Relaxed structures from a DFT study of these cases:
- methoxo(methyl)bis(methylcyclopentadienyl)hafnium adsorbed on a full inhibitor layer of trimethoxy(propyl)silane (bound by Si(nPr)(OMe)3 → SiC5H13O2* + CH2O* + ½ H2; 2.0 per nm²) on bare W(110)
- the reaction [CH2O]* + Hf(MeCp)2Me(OMe) → Me* + [CH2O]Hf(MeCp)2(OMe)* (Hf(MeCp)2Me(OMe) = methoxo(methyl)bis(methylcyclopentadienyl)hafnium) at a full inhibitor layer of trimethoxy(propyl)silane (bound by Si(nPr)(OMe)3 → SiC5H13O2* + CH2O* + ½ H2; 2.0 per nm²) on bare W(110)
- the reaction Hf(MeCp)2Me(OMe) → C14H19HfO* + H* (by C-H scission; Hf(MeCp)2Me(OMe) = methoxo(methyl)bis(methylcyclopentadienyl)hafnium) at a full inhibitor layer of trimethoxy(propyl)silane (bound by Si(nPr)(OMe)3 → SiC5H13O2* + CH2O* + ½ H2; 2.0 per nm²) on bare W(110)
- the reaction Hf(MeCp)2Me(OMe) → Hf(MeCp)2(OMe)* + Me* (Hf(MeCp)2Me(OMe) = methoxo(methyl)bis(methylcyclopentadienyl)hafnium) at a full inhibitor layer of trimethoxy(propyl)silane (bound by Si(nPr)(OMe)3 → SiC5H13O2* + CH2O* + ½ H2; 2.0 per nm²) on bare W(110)
- methoxo(methyl)bis(methylcyclopentadienyl)hafnium adsorbed on a full inhibitor layer of trimethoxy(propyl)silane (bound by Si(nPr)(OMe)3 → SiC5H13O2* + CH2O* + ½ H2; 2.0 per nm²), less one molecule per cell, on bare W(110)
- the reaction Hf(MeCp)2Me(OMe) → Hf(MeCp)2(OMe)* + Me* (Hf(MeCp)2Me(OMe) = methoxo(methyl)bis(methylcyclopentadienyl)hafnium) at a full inhibitor layer of trimethoxy(propyl)silane (bound by Si(nPr)(OMe)3 → SiC5H13O2* + CH2O* + ½ H2; 2.0 per nm²), less one molecule per cell, on bare W(110)

They can include metastable forms and reference structures, such as a clean host or a free molecule. Learned potentials proposed many of the starting structures, and made any amorphous part.

A slab (C18H45O9Si3W84), relaxed in r2SCAN+rVV10 with the first 42 atoms held:
159
Lattice="12.9382 0 0 -5.9863 11.47 0 0 0 27.5" pbc="T T F"
W 3.862 0.273 6
W 11.586 0.819 6
W 6.373 1.365 6
W 1.159 1.912 6
W 8.883 2.458 6
W 3.669 3.004 6
W -1.545 3.55 6
W 6.179 4.096 6
W 0.965 4.643 6
W 8.69 5.189 6
W 3.476 5.735 6
W -1.738 6.281 6
W 5.986 6.827 6
W 0.772 7.374 6
W 8.497 7.92 6
W 3.283 8.466 6
W -1.931 9.012 6
W 5.793 9.558 6
W 0.579 10.104 6
W -4.635 10.651 6
W 3.09 11.197 6
W 0 0 8.235
W 7.724 0.546 8.235
W 2.51 1.092 8.235
W 10.235 1.639 8.235
W 5.021 2.185 8.235
W -0.193 2.731 8.235
W 7.531 3.277 8.235
W 2.317 3.823 8.235
W 10.042 4.37 8.235
W 4.828 4.916 8.235
W -0.386 5.462 8.235
W 7.338 6.008 8.235
W 2.124 6.554 8.235
W -3.09 7.101 8.235
W 4.635 7.647 8.235
W -0.579 8.193 8.235
W 7.145 8.739 8.235
W 1.931 9.285 8.235
W -3.283 9.832 8.235
W 4.441 10.378 8.235
W -0.772 10.924 8.235
W 0.952 4.64 10.439
W 0.803 7.38 10.446
W -4.623 10.645 10.413
W 3.872 0.272 10.486
W 11.589 0.814 10.46
W 6.374 1.36 10.48
W 1.153 1.923 10.481
W 8.87 2.466 10.475
W 3.667 2.985 10.473
W -1.553 3.527 10.49
W 6.173 4.1 10.481
W 8.691 5.191 10.487
W 3.481 5.73 10.47
W -1.74 6.28 10.464
W 5.977 6.833 10.467
W 8.496 7.906 10.482
W 3.295 8.493 10.499
W -1.928 9.002 10.472
W 5.785 9.559 10.465
W 0.581 10.107 10.492
W 3.08 11.206 10.5
W 7.716 0.509 12.636
W 10.088 4.434 12.64
W 4.807 4.916 12.599
W -0.356 5.421 12.602
W 2.121 6.516 12.576
W -0.533 8.116 12.601
W 7.178 8.75 12.613
W -3.308 9.836 12.622
W 6.966 11.408 12.568
W 2.456 1.081 12.677
W 10.199 1.634 12.732
W 5 2.154 12.703
W -0.203 2.761 12.685
W 7.484 3.279 12.651
W 2.319 3.809 12.704
W 7.347 6.025 12.709
W -3.05 7.172 12.733
W 4.594 7.624 12.691
W 1.939 9.293 12.746
W -0.787 10.915 12.67
W 4.458 10.408 12.794
O 11.68 1.907 14.324
O -2.022 9.974 14.269
C 11.739 0.479 14.39
O 8.527 6.559 14.408
C -1.939 8.527 14.356
C 7.402 7.388 14.479
H -0.086 0.217 14.553
H -0.836 8.291 14.61
H 7.674 8.478 14.649
Si 9.191 2.7 14.811
O 2.455 1.134 14.927
O 4.744 2.348 14.893
Si 3.034 2.775 14.866
O 7.562 3.224 14.885
O 9.966 4.23 14.867
O 4.399 7.631 14.917
Si 3.838 9.26 14.911
O 2.121 9.016 15.029
H -2.466 8.176 15.249
H 11.274 0.137 15.311
H 6.263 4.749 15.257
H 6.708 7.074 15.261
H -0.995 4.514 15.402
H -4.116 10.712 15.432
H 4.34 5.681 15.519
H 2.766 6.489 15.505
H 4.892 0.396 15.592
C 3.83 6.619 15.737
H 0.289 9.651 15.692
C 5.247 1.4 15.835
H 6.336 1.421 15.778
C 7.048 4.208 15.79
C -2.001 4.729 15.78
H 1.569 10.862 15.818
C 2.11 0.182 15.93
H -2.14 5.81 15.855
C 1.341 9.796 15.933
H 7.835 4.907 16.077
H 6.443 9.861 16.077
H 9.198 0.859 16.357
H 2.384 4.536 16.415
H 1.239 0.527 16.491
C 9.517 1.897 16.49
H 0.305 2.486 16.467
H 2.946 0.015 16.612
H 10.606 1.854 16.619
C 2.841 3.559 16.601
H 6.629 3.709 16.664
C 4.36 9.736 16.678
H 4.919 1.68 16.843
H -2.134 4.264 16.759
H 3.957 6.884 16.793
H 3.866 3.768 16.938
C 5.857 9.52 16.939
H 4.103 10.774 16.901
H 6.06 8.447 17.018
H 1.54 9.48 16.961
H 3.775 9.137 17.389
C 0.551 2.895 17.453
H 0.185 3.924 17.464
H 7.787 2.289 17.719
C 2.05 2.878 17.723
C 8.869 2.433 17.771
H 2.398 1.855 17.884
H 9.023 3.513 17.871
H 6.189 11.313 18.106
H -0.005 2.332 18.207
C 6.346 10.234 18.193
H 7.411 10.062 18.369
H 2.239 3.404 18.665
H 9.243 0.649 18.946
C 9.406 1.728 19.012
H 10.482 1.89 19.114
H 5.798 9.895 19.077
H 8.924 2.088 19.923

A slab (C32H65HfO10Si3W84, net moment 1 μB), relaxed in r2SCAN+rVV10 with the first 42 atoms held:
195
Lattice="12.9382 0 0 -5.9863 11.47 0 0 0 30" pbc="T T F"
W 3.862 0.273 6
W 11.586 0.819 6
W 6.373 1.365 6
W 1.159 1.912 6
W 8.883 2.458 6
W 3.669 3.004 6
W -1.545 3.55 6
W 6.179 4.096 6
W 0.965 4.643 6
W 8.69 5.189 6
W 3.476 5.735 6
W -1.738 6.281 6
W 5.986 6.827 6
W 0.772 7.374 6
W 8.497 7.92 6
W 3.283 8.466 6
W -1.931 9.012 6
W 5.793 9.558 6
W 0.579 10.104 6
W -4.635 10.651 6
W 3.09 11.197 6
W 0 0 8.235
W 7.724 0.546 8.235
W 2.51 1.092 8.235
W 10.235 1.639 8.235
W 5.021 2.185 8.235
W -0.193 2.731 8.235
W 7.531 3.277 8.235
W 2.317 3.823 8.235
W 10.042 4.37 8.235
W 4.828 4.916 8.235
W -0.386 5.462 8.235
W 7.338 6.008 8.235
W 2.124 6.554 8.235
W -3.09 7.101 8.235
W 4.635 7.647 8.235
W -0.579 8.193 8.235
W 7.145 8.739 8.235
W 1.931 9.285 8.235
W -3.283 9.832 8.235
W 4.441 10.378 8.235
W -0.772 10.924 8.235
W 0.803 7.375 10.443
W -4.625 10.645 10.415
W 3.868 0.273 10.486
W 11.588 0.811 10.462
W 6.371 1.361 10.48
W 1.157 1.928 10.49
W 8.867 2.466 10.473
W 3.66 2.985 10.484
W -1.551 3.53 10.491
W 6.17 4.102 10.481
W 0.96 4.636 10.458
W 8.691 5.189 10.488
W 3.477 5.719 10.476
W -1.747 6.275 10.458
W 5.977 6.832 10.464
W 8.494 7.905 10.481
W 3.298 8.494 10.493
W -1.929 9.005 10.461
W 5.786 9.562 10.464
W 0.584 10.111 10.481
W 3.081 11.208 10.502
W 7.712 0.505 12.633
W 7.477 3.28 12.644
W 4.821 4.912 12.594
W -0.368 5.396 12.618
W 2.125 6.564 12.582
W -0.54 8.154 12.556
W 7.185 8.748 12.613
W -3.306 9.828 12.623
W 6.962 11.402 12.579
W 2.448 1.078 12.68
W 10.183 1.633 12.731
W 5.008 2.149 12.694
W -0.23 2.724 12.684
W 10.093 4.423 12.65
W 7.353 6.027 12.719
W -3.049 7.172 12.707
W 4.604 7.609 12.679
W 1.94 9.287 12.742
W -0.789 10.92 12.664
W 2.314 3.795 12.804
W 4.456 10.395 12.803
O 11.663 1.88 14.329
C -1.936 8.54 14.316
O -2.027 9.984 14.277
C 11.735 0.453 14.404
C 1.234 5.523 14.352
O 8.541 6.556 14.411
C 7.42 7.391 14.481
H -0.816 8.313 14.54
H -0.091 0.203 14.577
H 7.697 8.482 14.644
H 0.162 5.526 14.69
Si 9.157 2.674 14.814
H 1.645 4.587 14.796
O 4.829 2.237 14.899
Si 3.134 2.649 14.909
O 7.524 3.185 14.877
O 9.902 4.217 14.873
H 1.698 6.381 14.876
O 4.446 7.62 14.917
Si 3.858 9.233 14.92
O 2.521 1.039 14.96
O 2.142 8.951 15.038
H -2.442 8.156 15.205
H 11.262 0.114 15.322
H 6.165 4.652 15.269
H 4.061 5.661 15.341
H 6.734 7.082 15.271
H -4.11 10.643 15.476
H 4.915 0.265 15.561
H 6.426 1.209 15.645
H 0.33 9.713 15.635
H -2.047 5.81 15.674
C 5.345 1.244 15.785
H -1.204 4.244 15.819
C 6.992 4.158 15.782
C -2.171 4.745 15.87
C 4.159 6.612 15.872
C 1.374 9.734 15.948
H 1.705 10.779 15.938
C 2.111 0.12 15.965
H 7.754 4.899 16.034
H 6.437 9.89 16.068
H 9.32 0.826 16.357
H 0.365 2.629 16.358
H 3.22 6.83 16.392
H 1.219 0.491 16.477
C 9.516 1.893 16.5
H 2.786 4.457 16.562
H 4.97 6.547 16.605
H 10.601 1.969 16.653
C 3.015 3.393 16.683
H 6.627 3.655 16.678
H -0.821 8.002 16.729
C 4.367 9.687 16.701
H -3.074 11.422 16.692
H 5.11 1.522 16.818
H 10.331 4.606 16.863
H 9.042 7.072 16.857
C 5.877 9.543 16.944
H 6.132 8.483 17.042
H 1.472 9.323 16.956
H 4.055 10.699 16.966
H 4.041 3.367 17.074
H -3.625 8.793 17.121
C 0.59 3.057 17.341
H 0.374 4.128 17.288
H 3.82 9.028 17.392
C -3.651 7.819 17.619
H 7.722 2.093 17.686
C 2.044 2.839 17.73
C -1.045 7.675 17.732
C 8.785 2.344 17.769
H 2.229 1.778 17.906
H 8.827 3.432 17.886
H -0.099 2.618 18.068
H 0.751 11.289 18.05
H 6.161 11.372 18.07
C 6.355 10.3 18.177
C -2.351 7.503 18.284
H 8.477 7.846 18.35
H 7.427 10.165 18.342
H 0.972 7.191 18.554
H 2.231 3.334 18.692
C -0.099 7.219 18.689
H 9.326 0.595 18.936
H 4.117 1.166 18.926
C 9.358 1.684 19.019
H 5.83 9.963 19.075
C 0.556 10.965 19.061
H 10.402 1.976 19.164
H 5.487 2.193 19.342
H 1.952 9.242 19.332
C -2.188 7.002 19.591
Hf -1.172 9.293 19.596
C 4.863 1.368 19.699
C 1.21 9.906 19.75
H 1.846 0.236 19.779
H 8.8 1.962 19.916
C -0.801 6.843 19.858
O -2.93 10.05 19.913
C 5.698 0.165 19.992
H -2.992 6.82 20.291
C -3.805 10.956 20.505
H 4.333 1.708 20.588
H -0.37 6.455 20.768
H -4.694 10.439 20.885
C 0.716 9.869 21.076
C -0.197 10.948 21.218
H 2.653 0.014 21.343
H 1.017 9.184 21.853
H -0.758 11.188 22.111

A slab (C18H45O9Si3W84), relaxed in r2SCAN+rVV10 with the first 42 atoms held:
159
Lattice="12.9382 0 0 -5.9863 11.47 0 0 0 27.5" pbc="T T F"
W 3.862 0.273 6
W 11.586 0.819 6
W 6.373 1.365 6
W 1.159 1.912 6
W 8.883 2.458 6
W 3.669 3.004 6
W -1.545 3.55 6
W 6.179 4.096 6
W 0.965 4.643 6
W 8.69 5.189 6
W 3.476 5.735 6
W -1.738 6.281 6
W 5.986 6.827 6
W 0.772 7.374 6
W 8.497 7.92 6
W 3.283 8.466 6
W -1.931 9.012 6
W 5.793 9.558 6
W 0.579 10.104 6
W -4.635 10.651 6
W 3.09 11.197 6
W 0 0 8.235
W 7.724 0.546 8.235
W 2.51 1.092 8.235
W 10.235 1.639 8.235
W 5.021 2.185 8.235
W -0.193 2.731 8.235
W 7.531 3.277 8.235
W 2.317 3.823 8.235
W 10.042 4.37 8.235
W 4.828 4.916 8.235
W -0.386 5.462 8.235
W 7.338 6.008 8.235
W 2.124 6.554 8.235
W -3.09 7.101 8.235
W 4.635 7.647 8.235
W -0.579 8.193 8.235
W 7.145 8.739 8.235
W 1.931 9.285 8.235
W -3.283 9.832 8.235
W 4.441 10.378 8.235
W -0.772 10.924 8.235
W 0.952 4.64 10.436
W 0.803 7.382 10.444
W -4.623 10.645 10.415
W 3.871 0.273 10.486
W 11.588 0.814 10.46
W 6.375 1.36 10.481
W 1.151 1.923 10.478
W 8.871 2.465 10.475
W 3.668 2.985 10.471
W -1.552 3.527 10.491
W 6.175 4.101 10.481
W 8.692 5.191 10.488
W 3.483 5.732 10.467
W -1.74 6.281 10.464
W 5.977 6.833 10.466
W 8.496 7.907 10.482
W 3.294 8.493 10.499
W -1.929 9.003 10.471
W 5.784 9.559 10.465
W 0.58 10.106 10.493
W 3.08 11.206 10.501
W 7.717 0.509 12.635
W 10.092 4.432 12.64
W 4.809 4.919 12.598
W -0.354 5.424 12.596
W 2.121 6.522 12.574
W -0.538 8.119 12.603
W 7.178 8.75 12.614
W -3.308 9.834 12.628
W 6.964 11.409 12.569
W 2.457 1.079 12.677
W 10.2 1.634 12.738
W 5.006 2.159 12.697
W -0.2 2.762 12.688
W 7.49 3.28 12.653
W 2.321 3.816 12.688
W 7.345 6.025 12.709
W -3.051 7.172 12.732
W 4.592 7.621 12.691
W 1.934 9.29 12.746
W -0.79 10.916 12.672
W 4.454 10.406 12.792
O 11.684 1.905 14.325
O -2.04 9.982 14.282
C 11.727 0.475 14.383
O 8.528 6.555 14.407
C -1.948 8.535 14.356
H -0.102 0.199 14.545
C 7.404 7.388 14.481
H -0.842 8.305 14.603
H 7.682 8.477 14.652
Si 9.197 2.701 14.819
Si 3.069 2.777 14.822
O 2.56 1.104 14.894
O 4.775 2.394 14.908
O 7.569 3.229 14.883
O 9.988 4.219 14.87
O 4.392 7.625 14.92
Si 3.828 9.252 14.909
O 2.112 9.007 15.029
H -2.467 8.168 15.247
H 11.263 0.133 15.304
H 6.268 4.749 15.263
H 6.711 7.075 15.263
H -1.126 5.027 15.363
H 4.392 5.681 15.539
H 4.853 0.447 15.642
H 2.8 6.454 15.576
H -4.262 10.848 15.59
H 0.28 9.638 15.701
H 6.352 1.406 15.751
C 7.056 4.21 15.792
C -2.08 4.787 15.841
C 3.868 6.61 15.768
H 1.552 10.861 15.793
C 5.267 1.437 15.852
H 1.14 4.768 15.908
C 1.334 9.795 15.929
C 1.994 0.367 15.964
H 6.424 9.848 16.04
H 7.841 4.911 16.078
H -2.537 5.701 16.229
H 1.102 0.87 16.354
H 9.121 0.89 16.415
H 0.517 3.236 16.435
C 9.513 1.908 16.505
H 10.6 1.794 16.597
C 2.666 3.408 16.568
H 6.641 3.708 16.666
C 1.263 4.002 16.683
H -1.903 4.078 16.652
C 4.35 9.74 16.672
H 2.725 0.256 16.77
H 3.413 4.165 16.835
H 4.028 6.89 16.814
H 4.993 1.752 16.864
C 5.851 9.54 16.922
H 4.082 10.777 16.887
H 6.06 8.473 17.041
H 1.544 9.498 16.96
H 2.789 2.597 17.298
H 3.774 9.14 17.39
H 7.871 2.398 17.818
C 8.957 2.526 17.793
H 9.132 3.606 17.824
H 6.192 11.379 18.015
C 0.967 4.592 18.055
H -0.03 5.04 18.096
C 6.355 10.304 18.14
H 1.69 5.374 18.304
H 7.424 10.144 18.305
H 1.025 3.832 18.838
H 9.4 0.8 19.031
C 9.566 1.881 19.034
H 5.825 9.998 19.046
H 10.646 2.044 19.064
H 9.139 2.286 19.954

A slab (C32H65HfO10Si3W84), relaxed in r2SCAN+rVV10 with the first 42 atoms held:
195
Lattice="12.9382 0 0 -5.9863 11.47 0 0 0 30" pbc="T T F"
W 3.862 0.273 6
W 11.586 0.819 6
W 6.373 1.365 6
W 1.159 1.912 6
W 8.883 2.458 6
W 3.669 3.004 6
W -1.545 3.55 6
W 6.179 4.096 6
W 0.965 4.643 6
W 8.69 5.189 6
W 3.476 5.735 6
W -1.738 6.281 6
W 5.986 6.827 6
W 0.772 7.374 6
W 8.497 7.92 6
W 3.283 8.466 6
W -1.931 9.012 6
W 5.793 9.558 6
W 0.579 10.104 6
W -4.635 10.651 6
W 3.09 11.197 6
W 0 0 8.235
W 7.724 0.546 8.235
W 2.51 1.092 8.235
W 10.235 1.639 8.235
W 5.021 2.185 8.235
W -0.193 2.731 8.235
W 7.531 3.277 8.235
W 2.317 3.823 8.235
W 10.042 4.37 8.235
W 4.828 4.916 8.235
W -0.386 5.462 8.235
W 7.338 6.008 8.235
W 2.124 6.554 8.235
W -3.09 7.101 8.235
W 4.635 7.647 8.235
W -0.579 8.193 8.235
W 7.145 8.739 8.235
W 1.931 9.285 8.235
W -3.283 9.832 8.235
W 4.441 10.378 8.235
W -0.772 10.924 8.235
W 0.951 4.639 10.443
W 0.808 7.383 10.444
W -4.621 10.644 10.417
W 3.869 0.273 10.489
W 11.589 0.813 10.459
W 6.37 1.36 10.482
W 1.153 1.924 10.485
W 8.867 2.465 10.474
W 3.663 2.985 10.473
W -1.552 3.523 10.487
W 6.172 4.102 10.481
W 8.693 5.19 10.486
W 3.482 5.733 10.47
W -1.738 6.276 10.468
W 5.979 6.835 10.463
W 8.499 7.905 10.483
W 3.295 8.494 10.495
W -1.926 9.004 10.47
W 5.786 9.559 10.465
W 0.58 10.108 10.491
W 3.078 11.206 10.501
W 7.709 0.509 12.637
W 7.482 3.279 12.648
W 10.09 4.419 12.64
W 4.82 4.923 12.59
W -0.373 5.41 12.607
W 2.136 6.539 12.584
W -0.534 8.128 12.594
W 7.184 8.75 12.612
W -3.303 9.829 12.635
W 6.962 11.403 12.571
W 2.452 1.078 12.681
W 10.189 1.627 12.734
W 4.998 2.16 12.698
W -0.216 2.74 12.69
W 2.316 3.805 12.736
W 7.351 6.03 12.715
W -3.045 7.168 12.719
W 4.595 7.622 12.689
W 1.936 9.289 12.75
W -0.792 10.92 12.676
W 4.449 10.404 12.791
H 1.385 5.223 13.749
O 11.662 1.887 14.326
C -1.925 8.538 14.337
O -2.045 9.981 14.302
C 11.693 0.454 14.381
O 8.538 6.56 14.415
H 12.802 0.177 14.536
C 7.416 7.396 14.482
H -0.817 8.317 14.589
H 7.695 8.486 14.649
Si 9.183 2.691 14.812
O 2.578 1.093 14.926
O 4.79 2.355 14.894
Si 3.081 2.755 14.863
O 7.557 3.223 14.886
O 9.95 4.226 14.852
O 4.431 7.644 14.908
Si 3.827 9.254 14.914
O 2.115 8.991 15.025
H 6.309 4.794 15.231
H -2.44 8.132 15.209
H 11.243 0.122 15.313
H 6.726 7.092 15.272
H 4.487 5.69 15.467
H -1.843 5.778 15.507
H 6.372 1.276 15.6
H 2.892 6.437 15.607
H -4.373 10.885 15.574
H 4.8 0.442 15.718
H 0.281 9.588 15.733
C 5.313 1.402 15.823
H -1.123 4.168 15.762
C 7.061 4.224 15.78
C -2.052 4.746 15.788
C 3.963 6.603 15.751
H 1.547 10.822 15.839
C 1.861 0.411 15.943
H 0.535 6.425 15.897
C 1.335 9.752 15.953
H 6.404 9.852 16.025
H 7.865 4.898 16.082
H 0.943 0.95 16.203
H 9.242 0.852 16.355
C 9.517 1.901 16.498
H 2.006 4.247 16.486
H 10.604 1.9 16.647
C 2.841 3.541 16.583
H 6.605 3.744 16.647
H 3.737 4.174 16.658
H -3.749 7.229 16.696
C 4.335 9.721 16.684
H 2.483 0.313 16.834
H 5.191 1.787 16.841
H 10.453 4.725 16.792
H 4.172 6.852 16.797
H -2.358 9.541 16.849
C 5.845 9.574 16.927
H 4.028 10.74 16.929
C 0.456 6.64 16.963
H 1.552 9.427 16.972
H 6.091 8.52 17.093
O -0.677 7.06 17.435
H 3.779 9.083 17.384
H 7.736 2.314 17.647
H 1.337 6.627 17.605
C -3.653 7.868 17.567
C -2.93 9.086 17.644
C 8.82 2.397 17.768
H 12.107 0.002 17.927
C 2.699 2.788 17.913
H 9.023 3.462 17.932
H 3.399 1.95 17.974
H 1.701 2.349 17.986
H 0.006 4.478 18.022
C 6.339 10.413 18.098
H 7.415 10.304 18.244
H -1.467 3.588 18.449
H 7.922 5.629 18.543
H -0.214 9.872 18.727
C 8.697 7.615 18.832
H 8.987 0.542 18.875
C -0.59 4.088 18.858
H 6.71 6.847 18.929
C 9.236 1.599 19
H 2.287 4.59 19.039
C -3.065 9.587 18.96
H 5.838 10.126 19.028
C 2.941 3.717 19.099
H 3.972 4.081 19.097
C 7.732 6.519 19.146
Hf -1.701 7.509 19.108
H 10.315 1.662 19.166
H -2.624 10.494 19.343
H 0.019 3.337 19.367
C -0.208 9.148 19.55
H 0.798 8.712 19.595
C -3.865 8.678 19.692
C -0.98 5.163 19.813
H 8.734 1.957 19.902
H 9.769 4.856 20.012
H 2.759 3.222 20.056
H 7.764 6.235 20.199
C -2.287 5.409 20.301
H 0.946 6.178 20.282
C -0.116 6.082 20.456
H -0.35 9.713 20.476
H -4.163 8.786 20.724
C -2.217 6.433 21.285
C -0.876 6.855 21.373
H -3.046 6.819 21.858
H -0.493 7.634 22.012

A slab (C32H65HfO10Si3W84), relaxed in r2SCAN+rVV10 with the first 42 atoms held:
195
Lattice="12.9382 0 0 -5.9863 11.47 0 0 0 30" pbc="T T F"
W 3.862 0.273 6
W 11.586 0.819 6
W 6.373 1.365 6
W 1.159 1.912 6
W 8.883 2.458 6
W 3.669 3.004 6
W -1.545 3.55 6
W 6.179 4.096 6
W 0.965 4.643 6
W 8.69 5.189 6
W 3.476 5.735 6
W -1.738 6.281 6
W 5.986 6.827 6
W 0.772 7.374 6
W 8.497 7.92 6
W 3.283 8.466 6
W -1.931 9.012 6
W 5.793 9.558 6
W 0.579 10.104 6
W -4.635 10.651 6
W 3.09 11.197 6
W 0 0 8.235
W 7.724 0.546 8.235
W 2.51 1.092 8.235
W 10.235 1.639 8.235
W 5.021 2.185 8.235
W -0.193 2.731 8.235
W 7.531 3.277 8.235
W 2.317 3.823 8.235
W 10.042 4.37 8.235
W 4.828 4.916 8.235
W -0.386 5.462 8.235
W 7.338 6.008 8.235
W 2.124 6.554 8.235
W -3.09 7.101 8.235
W 4.635 7.647 8.235
W -0.579 8.193 8.235
W 7.145 8.739 8.235
W 1.931 9.285 8.235
W -3.283 9.832 8.235
W 4.441 10.378 8.235
W -0.772 10.924 8.235
W 0.95 4.638 10.44
W 0.808 7.384 10.443
W -4.621 10.644 10.418
W 3.868 0.272 10.49
W 11.591 0.812 10.46
W 6.37 1.361 10.483
W 1.153 1.922 10.484
W 8.867 2.465 10.475
W 3.664 2.984 10.472
W -1.552 3.522 10.487
W 6.172 4.103 10.481
W 8.693 5.189 10.488
W 3.482 5.734 10.469
W -1.738 6.277 10.468
W 5.98 6.835 10.463
W 8.499 7.905 10.483
W 3.295 8.494 10.495
W -1.926 9.004 10.471
W 5.786 9.559 10.465
W 0.579 10.108 10.491
W 3.077 11.206 10.501
W 7.707 0.509 12.636
W 7.482 3.279 12.649
W 10.09 4.417 12.641
W 4.82 4.924 12.589
W -0.373 5.409 12.604
W 2.135 6.54 12.581
W -0.533 8.129 12.594
W 7.185 8.747 12.614
W -3.303 9.828 12.637
W 6.964 11.401 12.573
W 2.449 1.079 12.687
W 10.188 1.625 12.732
W 4.993 2.166 12.696
W -0.217 2.737 12.69
W 2.313 3.808 12.721
W 7.351 6.029 12.715
W -3.044 7.168 12.721
W 4.595 7.619 12.69
W 1.935 9.288 12.748
W -0.795 10.923 12.676
W 4.452 10.4 12.792
H 1.384 5.223 13.743
O 11.669 1.879 14.325
C -1.924 8.535 14.338
O -2.047 9.978 14.303
C 11.702 0.446 14.382
O 8.539 6.558 14.413
H 12.813 0.17 14.541
C 7.416 7.393 14.482
H -0.812 8.321 14.586
H 7.697 8.482 14.652
Si 9.188 2.687 14.812
Si 3.077 2.772 14.847
O 9.95 4.223 14.85
O 2.577 1.109 14.935
O 4.782 2.387 14.929
O 7.562 3.217 14.885
O 4.424 7.619 14.914
Si 3.83 9.239 14.91
O 2.113 8.993 15.018
H -2.429 8.129 15.217
H 11.25 0.111 15.311
H 6.282 4.756 15.27
H 6.725 7.086 15.27
H 4.359 5.65 15.465
H -1.881 5.791 15.529
H 4.808 0.403 15.574
H 6.361 1.278 15.594
H 2.828 6.521 15.645
H -1.117 4.197 15.747
H 0.287 9.632 15.709
H -4.29 10.91 15.719
C 5.293 1.358 15.791
C 7.075 4.216 15.788
C -2.061 4.749 15.79
H 0.448 6.473 15.823
C 3.912 6.601 15.761
H 1.579 10.839 15.82
C 1.342 9.774 15.937
C 1.874 0.481 15.993
H 7.873 4.914 16.049
H 6.404 9.828 16.042
H 0.916 0.979 16.183
H 9.295 0.84 16.34
H 2.304 4.545 16.31
C 9.535 1.896 16.495
C 2.594 3.515 16.538
H 10.621 1.929 16.649
H 6.675 3.729 16.677
H -3.742 7.211 16.708
C 4.327 9.704 16.682
H 5.125 1.633 16.834
H 1.657 3.033 16.846
H 10.451 4.696 16.796
H 4.166 6.832 16.801
H -2.48 9.595 16.837
H 2.478 0.514 16.905
C 0.397 6.696 16.888
C 5.835 9.565 16.941
H 4.013 10.72 16.926
H 1.544 9.45 16.959
H 6.081 8.514 17.131
H 4.58 3.819 17.335
O -0.714 7.139 17.384
H 3.766 9.063 17.375
H 1.29 6.659 17.512
H 7.737 2.242 17.642
C -3.669 7.854 17.577
C -3.015 9.11 17.642
C 3.592 3.519 17.701
C 8.818 2.356 17.767
H 12.086 0.013 17.903
H 8.99 3.424 17.946
H -0.096 4.545 17.986
H 3.71 2.505 18.097
C 6.309 10.427 18.103
H 7.381 10.317 18.274
H 3.088 5.475 18.488
H -1.556 3.717 18.569
H 8.116 5.51 18.639
H -0.329 10.042 18.551
C 3.187 4.445 18.843
H 9.024 0.495 18.86
C -0.627 4.196 18.88
H 6.795 6.646 18.887
C 8.721 7.566 18.852
C 9.252 1.556 18.992
C -3.156 9.604 18.961
H 5.787 10.164 19.028
Hf -1.67 7.62 19.09
H 10.33 1.639 19.157
C 7.825 6.415 19.177
H -0.003 3.43 19.348
H 2.225 4.153 19.267
H -2.763 10.536 19.336
H 0.787 8.963 19.398
C -0.241 9.348 19.396
H 3.927 4.438 19.648
C -3.892 8.652 19.705
C -0.89 5.31 19.833
H 8.744 1.896 19.897
H 1.085 6.322 20.013
H 7.82 6.194 20.246
H 9.898 5.042 20.31
C 0.052 6.25 20.322
H -0.361 9.937 20.311
C -2.127 5.597 20.461
H -4.179 8.742 20.742
C -0.587 7.078 21.279
C -1.934 6.675 21.37
H -0.125 7.885 21.825
H -2.685 7.101 22.017
